Relaxed structures: AlAs/GaP on AlP(001)

Each layer is strained to the substrate's lattice, and an alloy is one quasirandom cell.

A superlattice of the two layers (Al6As6Ga6P6), relaxed in r2SCAN:
24
Lattice="3.8629 0 0 0 3.8629 0 0 0 33.811" pbc="T T T"
Al 0 0 0.741
As 1.931 0 2.202
Al 1.931 1.931 3.663
As 0 1.931 5.127
Al 0 0 6.59
As 1.931 0 8.053
Al 1.931 1.931 9.516
As 0 1.931 10.979
Al 0 0 12.442
As 1.931 0 13.906
Al 1.931 1.931 15.369
As 0 1.931 16.826
Ga 0 0 18.285
P 1.931 0 19.638
Ga 1.931 1.931 20.994
P 0 1.931 22.349
Ga 0 0 23.703
P 1.931 0 25.057
Ga 1.931 1.931 26.411
P 0 1.931 27.765
Ga 0 0 29.119
P 1.931 0 30.473
Ga 1.931 1.931 31.829
P 0 1.931 33.192
